Relaxed point defects in YOCuTe (P4/nmm)

Each is one defect in a periodic cell, named by the atoms that it adds and removes. Nearby atoms may have rearranged, and its site needn't be the most stable one. Unless it was free, the lattice is the bulk crystal's, which may come from another functional.

Y in place of one Cu atom (Cu15O16Te16Y17, charge +2), loosely relaxed in r2SCAN:
64
Lattice="-7.9637 -7.9637 0 7.9637 -7.9637 0 0 -7.9637 9.392" pbc="T T T"
O -0.991 -14.933 0.001
O 1.006 -12.941 0.015
O -0.995 -10.952 0
O -6.957 -8.961 0.014
O -3.001 -8.966 0.024
O -4.975 -6.971 0.039
O -1.003 -6.97 0.01
O -3.001 -4.975 0.024
O -0.994 -2.985 -0.001
Y 0.968 -14.934 1.039
Y 0.987 -10.924 1.045
Y 4.977 -10.921 1.045
Y -2.969 -6.971 1.049
Y 0.987 -3.013 1.046
Y -2.985 -10.98 1.05
Y 1.003 -6.97 1.061
Y 4.963 -6.969 1.057
Te -1.016 -16.936 2.912
Te -4.967 -12.951 2.95
Te -1.01 -12.929 2.918
Te 2.987 -12.735 2.939
Te -4.989 -9.167 2.941
Te -0.973 -8.977 2.908
Te -0.973 -4.958 2.906
Te 2.992 -8.96 2.952
Cu -1.083 -14.938 4.605
Cu -0.865 -6.97 4.578
Cu 0.815 -17.06 4.715
Cu -4.965 -14.938 4.701
Y 2.97 -14.931 4.666
Cu -2.986 -12.944 4.693
Cu 0.843 -12.773 4.697
Cu 5.123 -12.784 4.668
Cu 6.969 -10.958 4.688
Cu -0.995 -10.944 4.692
Cu -2.845 -9.12 4.666
Cu 0.998 -8.961 4.678
Cu 4.977 -8.961 4.692
Cu 1.003 -4.977 4.675
Cu -4.971 -11.063 4.832
Cu 2.989 -10.851 4.836
Te -2.988 -14.934 6.444
Te 5.174 -14.935 6.433
Te 1.007 -6.968 6.433
Te 0.973 -18.937 6.473
Te 0.805 -14.926 6.481
Te -2.96 -10.968 6.477
Te 0.972 -10.924 6.481
Te 5.004 -10.937 6.478
Y -0.97 -20.898 8.338
Y -4.975 -16.915 8.33
Y -1.022 -16.928 8.341
Y 2.986 -16.942 8.338
Y -4.975 -12.953 8.33
Y -1.022 -12.938 8.343
Y 2.987 -12.923 8.339
Y -0.969 -8.966 8.337
O 2.987 -18.909 9.377
O 0.99 -16.912 9.369
O 4.977 -16.909 9.367
O 2.987 -14.932 9.356
O 0.991 -12.954 9.372
O 4.977 -12.955 9.37
O 2.989 -10.957 9.381

Y in place of one Cu atom (Cu15O16Te16Y17, charge +1, atomic moments summing to 0.6 μB), loosely relaxed in r2SCAN:
64
Lattice="-7.9637 -7.9637 0 7.9637 -7.9637 0 0 -7.9637 9.392" pbc="T T T"
O -0.995 -14.932 0.016
O -0.996 -10.954 0
O 0.994 -8.953 0.018
O 4.971 -8.95 0.01
O -1 -6.969 0.032
O 2.987 -6.969 0.009
O 0.994 -4.985 0.019
O 4.971 -4.986 0.013
Y 0.981 -14.932 1.025
Y -2.989 -10.955 1.047
Y 0.992 -10.948 1.048
Y 4.974 -10.944 1.045
Y -2.987 -6.969 1.033
Y 0.99 -2.988 1.048
Y 0.998 -6.969 1.092
Y 4.968 -6.969 1.086
Te 2.995 -12.767 2.846
Te -0.994 -16.93 2.921
Te -0.99 -12.93 2.924
Te -4.98 -9.138 2.851
Te -0.992 -8.971 2.918
Te -0.989 -4.962 2.916
Te -4.967 -12.936 2.97
Te 2.992 -8.974 2.974
Cu -0.979 -14.934 4.643
Cu -0.972 -6.967 4.623
Cu 0.859 -17.025 4.715
Cu -4.961 -14.937 4.701
Y 2.963 -14.93 4.675
Cu -2.967 -12.93 4.688
Cu 0.877 -12.819 4.699
Cu 5.09 -12.818 4.672
Cu 6.972 -10.956 4.691
Cu -0.992 -10.944 4.695
Cu -2.884 -9.09 4.668
Cu 0.986 -8.98 4.677
Cu 4.994 -8.976 4.687
Cu 0.99 -4.962 4.673
Cu -4.973 -10.96 4.783
Cu 2.988 -10.965 4.786
Te -2.971 -14.935 6.419
Te 0.994 -6.969 6.409
Te 0.98 -18.924 6.465
Te 5.147 -14.934 6.527
Te -2.97 -10.956 6.468
Te 4.994 -10.952 6.468
Te 0.981 -10.945 6.471
Te 0.819 -14.93 6.579
Y -0.993 -20.901 8.335
Y -4.975 -16.919 8.299
Y -0.998 -16.924 8.346
Y -4.975 -12.945 8.298
Y -0.998 -12.94 8.346
Y -0.993 -8.962 8.334
Y 2.984 -16.927 8.354
Y 2.986 -12.937 8.357
O 1.001 -20.908 9.372
O 2.986 -18.912 9.36
O -3 -16.921 9.377
O -4.978 -14.932 9.384
O -3 -12.943 9.376
O 2.987 -10.951 9.363
O -0.995 -10.946 9.391
O 1 -8.956 9.371

Cu in place of one O atom (Cu17O15Te16Y16, charge +1), loosely relaxed in r2SCAN:
64
Lattice="-7.9637 -7.9637 0 7.9637 -7.9637 0 0 -7.9637 9.392" pbc="T T T"
O -2.956 -12.967 0.021
O 1.033 -12.937 0.025
O -0.97 -10.96 0.02
O 3.014 -10.849 0.04
O -6.93 -8.962 0.025
O 0.989 -8.942 0.025
O 5.008 -8.933 0.02
O -1.02 -6.968 0.004
O 0.989 -4.995 0.027
O 3.013 -3.088 0.041
O -0.969 -2.977 0.019
O -0.972 -14.932 0.06
O 2.982 -6.968 0.077
Y -3.045 -6.968 0.933
Y -2.95 -10.987 1.106
Y 1.016 -10.95 1.093
Y 5.014 -10.913 1.105
Y 0.961 -6.969 1.115
Y 4.988 -6.969 1.117
Y 1.015 -2.986 1.093
Y 0.889 -14.931 1.282
Te 2.994 -12.966 2.862
Te -1.027 -8.978 2.942
Te -4.973 -8.933 2.866
Te -1.027 -4.958 2.941
Te -1.037 -16.892 3.014
Te -1.037 -12.972 3.016
Te -4.959 -12.928 2.983
Te 3.003 -8.973 2.981
Cu -0.858 -18.911 4.637
Cu 1.051 -16.892 4.623
Cu 1.056 -12.966 4.617
Cu -0.858 -10.952 4.638
Cu -1.331 -6.968 4.557
Cu 2.933 -14.931 4.684
Cu 4.869 -13.015 4.665
Cu -6.952 -12.832 4.656
Cu 3.053 -10.999 4.704
Cu -4.915 -10.897 4.706
Cu 1.011 -9.066 4.658
Cu -3.095 -8.885 4.664
Cu 2.94 -6.968 4.712
Cu -3.051 -16.888 4.802
Cu -1.162 -14.934 4.814
Cu -3.05 -12.974 4.804
Te 0.807 -6.968 6.274
Te 1.043 -18.854 6.44
Te 0.94 -14.928 6.42
Te 1.046 -11.01 6.44
Te 5.088 -11.027 6.392
Te -2.877 -10.874 6.392
Te -3.11 -14.93 6.543
Te 4.898 -14.932 6.497
Y -4.851 -12.591 8.149
Y -4.852 -17.271 8.152
Y -0.969 -16.938 8.336
Y -0.968 -12.926 8.335
Y -0.948 -20.924 8.367
Y 2.999 -16.854 8.354
Cu -5.767 -14.93 8.433
Y 2.999 -13.01 8.355
Y -0.947 -8.939 8.367
O -3.002 -12.892 9.348
O -3.002 -16.971 9.35

Cu in place of one O atom (Cu17O15Te16Y16, charge -1), loosely relaxed in r2SCAN:
64
Lattice="-7.9637 -7.9637 0 7.9637 -7.9637 0 0 -7.9637 9.392" pbc="T T T"
O -1.034 -10.935 0.012
O -3.057 -8.943 0.032
O 0.977 -8.926 0.018
O -3.058 -4.984 0.027
O 0.977 -5.004 0.021
O -1.033 -2.995 0.011
O -0.975 -14.929 0.05
O -2.999 -12.936 0.083
O 4.965 -8.957 0.083
O -0.989 -6.965 0.138
O 2.981 -6.965 0.13
Y 1.058 -14.928 0.994
Y 0.974 -10.94 1.028
Y 0.974 -2.989 1.028
Y 4.939 -10.967 1.089
Y -3.025 -10.926 1.09
Y 4.994 -6.965 1.128
Y 0.994 -6.965 1.155
Y -2.753 -6.967 1.558
Te -0.981 -16.869 2.931
Te -0.982 -12.99 2.93
Te 2.903 -12.854 2.866
Te -5.065 -9.037 2.868
Te -4.95 -12.926 3.037
Te -0.89 -9.135 2.989
Te 3.012 -8.966 3.034
Te -0.898 -4.793 2.99
Cu 4.96 -13.744 4.233
Cu -3.003 -8.159 4.234
Cu -0.751 -6.967 4.409
Cu 2.762 -14.93 4.477
Cu -1.013 -18.713 4.731
Cu 1.01 -16.877 4.69
Cu -1.012 -14.929 4.729
Cu 1.013 -12.977 4.685
Cu -1.012 -11.148 4.729
Cu -2.937 -16.87 4.758
Cu -4.923 -14.929 4.77
Cu -2.934 -12.987 4.761
Cu -6.908 -12.924 4.79
Cu 2.885 -10.993 4.774
Cu -5.079 -10.901 4.776
Cu 1.06 -8.964 4.79
Te 4.954 -11.025 6.385
Te -3.005 -10.869 6.384
Te 0.9 -18.832 6.474
Te -2.979 -14.929 6.54
Te 1.001 -14.928 6.47
Te 0.9 -11.023 6.471
Te 0.974 -6.966 6.457
Te 4.962 -14.927 6.679
Y -5.024 -17.215 8.103
Y -5.025 -12.641 8.1
Y -1.044 -20.918 8.346
Y -1.045 -8.939 8.345
Y -1.066 -16.879 8.403
Y 2.993 -16.836 8.361
Y -1.065 -12.978 8.404
Y 2.994 -13.02 8.363
Cu -4.407 -14.927 8.99
O 1 -20.871 9.315
O 1 -8.986 9.313
O 2.975 -18.833 9.381
O 2.975 -11.023 9.383

Cu in place of one Te atom (Cu17O16Te15Y16, charge +1), relaxed in r2SCAN:
64
Lattice="-7.9637 -7.9637 0 7.9637 -7.9637 0 0 -7.9637 9.392" pbc="T T T"
O -0.996 -14.933 0.005
O -2.98 -12.94 0.02
O -1 -10.963 0.024
O 2.997 -10.956 0.031
O -4.967 -10.946 0.029
O -2.987 -8.969 0.041
O 4.984 -8.962 0.02
O -4.959 -6.969 0.002
O -2.987 -4.968 0.041
O -0.999 -2.975 0.023
Y 0.995 -6.968 1.02
Y 0.997 -14.932 1.066
Y -2.983 -10.957 1.115
Y 0.994 -10.946 1.073
Y 4.982 -10.943 1.115
Y -2.972 -6.968 1.082
Y 4.969 -6.969 1.068
Y 0.994 -2.99 1.072
Te -4.983 -12.961 2.943
Te -0.982 -8.94 2.937
Te 2.979 -8.937 2.94
Te -0.979 -4.993 2.941
Te -0.964 -16.907 3.012
Te -0.964 -12.956 3.013
Te 2.942 -12.977 3.021
Te -5.025 -8.922 3.018
Cu -4.915 -14.935 4.72
Cu -6.973 -12.912 4.714
Cu -3.012 -12.932 4.684
Cu 5.002 -12.93 4.663
Cu -4.956 -10.983 4.681
Cu 6.951 -10.985 4.699
Cu -1.013 -10.915 4.701
Cu 3.01 -10.918 4.682
Cu -2.963 -8.972 4.661
Cu 0.99 -8.988 4.711
Cu 4.952 -8.97 4.685
Cu -1.029 -6.97 4.724
Cu 0.988 -16.81 4.828
Cu -0.904 -14.932 4.773
Cu 2.845 -14.933 4.817
Cu 0.988 -13.051 4.83
Cu 0.958 -14.93 6.313
Te 0.997 -18.842 6.421
Te -2.878 -14.933 6.445
Te 4.88 -14.934 6.421
Te 0.998 -11.019 6.424
Te 1.008 -6.969 6.417
Te -2.989 -10.952 6.451
Te 4.975 -10.953 6.454
Y -0.999 -20.9 8.336
Y -1.026 -16.954 8.324
Y 3.018 -16.96 8.327
Y -4.96 -16.93 8.349
Y -4.96 -12.935 8.349
Y -1.025 -12.911 8.324
Y 3.017 -12.906 8.326
Y -1 -8.964 8.336
O 0.993 -16.919 9.33
O -0.984 -14.932 9.325
O 2.977 -14.933 9.328
O 0.993 -12.945 9.33
O 0.998 -20.901 9.389
O 0.998 -8.963 9.388

Cu in place of one Te atom (Cu17O16Te15Y16, charge -1), relaxed in r2SCAN:
64
Lattice="-7.9637 -7.9637 0 7.9637 -7.9637 0 0 -7.9637 9.392" pbc="T T T"
O -1.015 -6.969 0.147
O 0.983 -8.98 0.169
O 3.006 -6.968 0.189
O 0.985 -4.956 0.171
Y 0.999 -14.933 0.998
Y -2.993 -10.954 1.022
Y 4.97 -10.946 1.021
Y 0.99 -11.002 1.078
Y -3.039 -6.969 1.065
Y 5.031 -6.97 1.09
Y 0.99 -2.935 1.081
Y 0.991 -6.968 1.167
Te 3.011 -12.934 2.846
Te -4.955 -8.969 2.845
Te -1.008 -16.938 2.875
Te -1.011 -12.925 2.876
Te -4.979 -12.909 3.034
Te -1.016 -8.966 3.017
Te 2.986 -8.988 3.027
Te -1.026 -4.976 3.016
Cu 1.048 -16.537 4.604
Cu 1.044 -13.329 4.608
Cu -2.948 -16.951 4.685
Cu -4.739 -14.935 4.726
Cu -0.746 -14.936 4.677
Cu 2.86 -14.931 4.681
Cu 4.906 -12.954 4.697
Cu -2.947 -12.914 4.682
Cu -1.063 -10.982 4.695
Cu 3.007 -11.027 4.688
Cu -4.96 -10.873 4.691
Cu 6.898 -10.922 4.694
Cu -3.053 -8.951 4.695
Cu -7.006 -12.728 4.779
Cu 0.968 -9.178 4.773
Cu -1.164 -6.97 4.767
Te 1.023 -6.971 6.318
Te 0.975 -18.587 6.35
Te -2.707 -14.931 6.403
Te 4.774 -14.933 6.443
Te 0.977 -11.276 6.351
Te -3.01 -10.946 6.448
Te 4.953 -10.964 6.45
Cu 1.054 -14.934 6.55
Y -1.018 -20.885 8.281
Y -4.957 -16.952 8.277
Y -4.958 -12.914 8.276
Y -1.018 -8.981 8.281
Y -0.913 -16.846 8.383
Y 2.898 -16.833 8.387
Y -0.911 -13.019 8.384
Y 2.899 -13.031 8.387
O 0.992 -20.905 9.302
O -2.991 -16.917 9.349
O -4.978 -14.933 9.292
O 6.976 -14.933 9.314
O -2.991 -12.948 9.348
O 0.993 -8.96 9.303
O -0.986 -18.918 9.355
O 2.97 -18.912 9.357
O 4.976 -16.909 9.365
O 4.976 -12.956 9.368
O 2.97 -10.954 9.36
O -0.985 -10.948 9.356

Cu in place of one Te atom (Cu17O16Te15Y16, charge -3), loosely relaxed in r2SCAN:
64
Lattice="-7.9637 -7.9637 0 7.9637 -7.9637 0 0 -7.9637 9.392" pbc="T T T"
O 1.004 -8.986 0.048
O -1.054 -6.967 0.113
O 3.073 -6.966 0.136
O 1.005 -4.943 0.063
Y 1.003 -10.957 1.042
Y 4.98 -10.957 0.972
Y -2.986 -10.932 0.971
Y 1.01 -6.966 0.984
Y 1.003 -2.969 1.042
Y 1.003 -14.931 1.105
Y -3.055 -6.965 1.084
Y 5.056 -6.965 1.103
Te -1.017 -16.919 2.898
Te -4.99 -12.88 2.927
Te -1.014 -12.936 2.908
Te 3.032 -12.944 2.894
Te -4.926 -8.957 2.881
Te -0.99 -8.991 2.925
Te 2.972 -9.022 2.923
Te -0.992 -4.94 2.923
Cu -0.938 -6.965 4.523
Cu 2.798 -6.973 4.47
Cu 0.945 -13.767 4.611
Cu 0.933 -16.222 4.707
Cu -2.952 -12.878 4.655
Cu 4.941 -12.917 4.674
Cu -6.986 -12.831 4.725
Cu 3.088 -10.96 4.674
Cu 6.9 -10.956 4.681
Cu -4.876 -10.934 4.674
Cu -1.068 -10.93 4.683
Cu 0.981 -9.109 4.736
Cu -3.029 -8.965 4.677
Cu 5.011 -9.001 4.651
Cu 2.929 -14.976 5.41
Cu -0.951 -14.947 5.654
Te 1.012 -18.659 6.29
Te -3.301 -14.924 6.325
Te 1.008 -11.258 6.279
Te 5.204 -14.92 6.411
Te 0.952 -6.984 6.368
Te -2.975 -10.939 6.465
Te 4.988 -10.949 6.462
Cu 1.051 -14.919 6.832
Y -0.986 -20.89 8.311
Y -4.978 -16.925 8.29
Y -0.927 -16.793 8.273
Y 2.951 -16.789 8.273
Y -0.924 -13.062 8.282
Y 2.948 -13.067 8.28
Y -4.979 -12.932 8.295
Y -0.988 -8.966 8.307
O -0.973 -18.891 9.316
O 2.984 -18.899 9.313
O -2.998 -16.891 9.312
O 5 -16.905 9.348
O -3 -12.965 9.317
O -0.973 -10.965 9.313
O 2.984 -10.957 9.31
O 0.998 -8.951 9.348
O -0.955 -22.893 9.377
O 0.998 -20.906 9.355
O -5.01 -14.93 9.366
O 5.001 -12.951 9.351

Cu in place of one Te atom (Cu17O16Te15Y16, charge -2, atomic moments summing to 0.6 μB), loosely relaxed in r2SCAN:
64
Lattice="-7.9637 -7.9637 0 7.9637 -7.9637 0 0 -7.9637 9.392" pbc="T T T"
O 0.989 -8.964 0.09
O -1.026 -6.959 0.072
O 0.984 -4.953 0.093
O 3.036 -6.957 0.179
Y 4.997 -10.952 0.995
Y -2.982 -10.925 0.987
Y 0.99 -14.933 1.065
Y 0.986 -10.955 1.076
Y -3.038 -6.96 1.059
Y 0.99 -6.959 1.074
Y 5.049 -6.958 1.099
Y 0.983 -2.959 1.056
Te -1.034 -16.933 2.871
Te -5 -12.875 2.943
Te -1.041 -12.932 2.945
Te 3.002 -12.931 2.932
Te -4.901 -8.99 2.862
Te 2.997 -8.995 2.951
Te -1.001 -8.946 2.967
Te -1.024 -4.963 2.973
Cu 0.9 -13.98 4.298
Cu 2.92 -6.952 4.546
Cu 0.948 -16.422 4.632
Cu -2.927 -16.939 4.682
Cu -3 -12.88 4.682
Cu 4.933 -12.942 4.706
Cu -6.978 -12.759 4.731
Cu -4.884 -10.926 4.682
Cu -1.043 -10.917 4.724
Cu 3.082 -10.929 4.706
Cu 6.937 -10.918 4.695
Cu 1.006 -9.073 4.731
Cu -3.006 -8.95 4.708
Cu -1.116 -6.958 4.69
Cu 2.991 -15.042 4.826
Cu -0.868 -15.081 5.532
Te 1.031 -18.62 6.325
Te 1.024 -11.17 6.339
Te 0.955 -6.931 6.347
Te -3.169 -14.909 6.386
Te 4.949 -14.921 6.472
Te -2.988 -10.935 6.475
Te 5.003 -10.948 6.464
Cu 1.218 -14.921 6.644
Y -0.999 -20.882 8.306
Y -4.984 -16.935 8.288
Y -0.92 -16.82 8.294
Y 2.944 -16.808 8.344
Y -0.912 -13.032 8.281
Y 2.929 -13.04 8.337
Y -4.977 -12.915 8.315
Y -0.993 -8.968 8.288
O -0.972 -18.886 9.333
O -2.987 -16.894 9.318
O 6.994 -14.923 9.347
O -2.987 -12.953 9.334
O -0.976 -10.967 9.314
O 2.976 -10.949 9.345
O 0.989 -8.95 9.347
O 0.989 -20.892 9.362
O 2.975 -18.898 9.364
O 4.996 -16.905 9.364
O -5.004 -14.924 9.354
O 4.995 -12.942 9.368

Cu in place of one Y atom (Cu17O16Te16Y15, charge -2), loosely relaxed in r2SCAN:
64
Lattice="-7.9637 -7.9637 0 7.9637 -7.9637 0 0 -7.9637 9.392" pbc="T T T"
O -3.005 -12.924 0.048
O -1.016 -10.932 0.045
O -2.976 -8.975 0.044
O 0.992 -8.96 0.035
O 4.96 -8.976 0.047
O -0.999 -6.968 0.035
O 2.988 -6.968 0.039
O -2.974 -4.958 0.045
O 0.991 -4.974 0.036
O -1.014 -3.002 0.044
O -4.96 -10.966 0.05
O 3.005 -10.932 0.051
Cu 0.996 -14.931 0.195
Y 0.99 -10.989 1.094
Y -2.991 -10.949 1.134
Y 4.974 -10.949 1.136
Y -3.033 -6.967 1.089
Y 0.989 -6.968 1.094
Y 5.014 -6.968 1.098
Y 0.99 -2.946 1.095
Te -0.984 -16.911 2.939
Te 2.971 -12.953 2.945
Te -0.984 -12.949 2.941
Te -4.992 -8.945 2.944
Te -4.993 -12.953 2.991
Te -0.99 -8.948 2.986
Te 2.974 -8.948 2.99
Te -0.984 -4.987 2.986
Cu 0.99 -16.878 4.673
Cu -0.938 -14.929 4.679
Cu 2.938 -14.931 4.691
Cu 0.991 -12.977 4.674
Cu -6.974 -12.943 4.734
Cu -2.951 -12.879 4.664
Cu 4.942 -12.888 4.669
Cu -1.052 -10.989 4.688
Cu 3.054 -10.99 4.678
Cu -4.912 -10.913 4.678
Cu 6.914 -10.912 4.687
Cu -3.023 -9.015 4.67
Cu 5.014 -9.023 4.664
Cu 0.989 -8.946 4.731
Cu -0.988 -6.968 4.748
Cu -4.975 -14.934 4.759
Te 0.998 -18.872 6.411
Te -2.936 -14.934 6.409
Te 4.937 -14.933 6.415
Te 0.997 -10.979 6.41
Te 0.996 -14.932 6.495
Te -2.99 -10.95 6.503
Te 4.975 -10.949 6.503
Te 0.994 -6.966 6.483
Y -0.997 -20.904 8.372
Y -4.977 -16.927 8.367
Y -1.002 -16.929 8.367
Y 2.994 -16.927 8.371
Y -4.975 -12.936 8.37
Y -1.002 -12.934 8.366
Y 2.994 -12.935 8.372
Y -0.997 -8.959 8.371
O 0.994 -20.775 9.3
O -4.86 -14.932 9.299
O 6.853 -14.932 9.315
O 0.994 -9.088 9.3
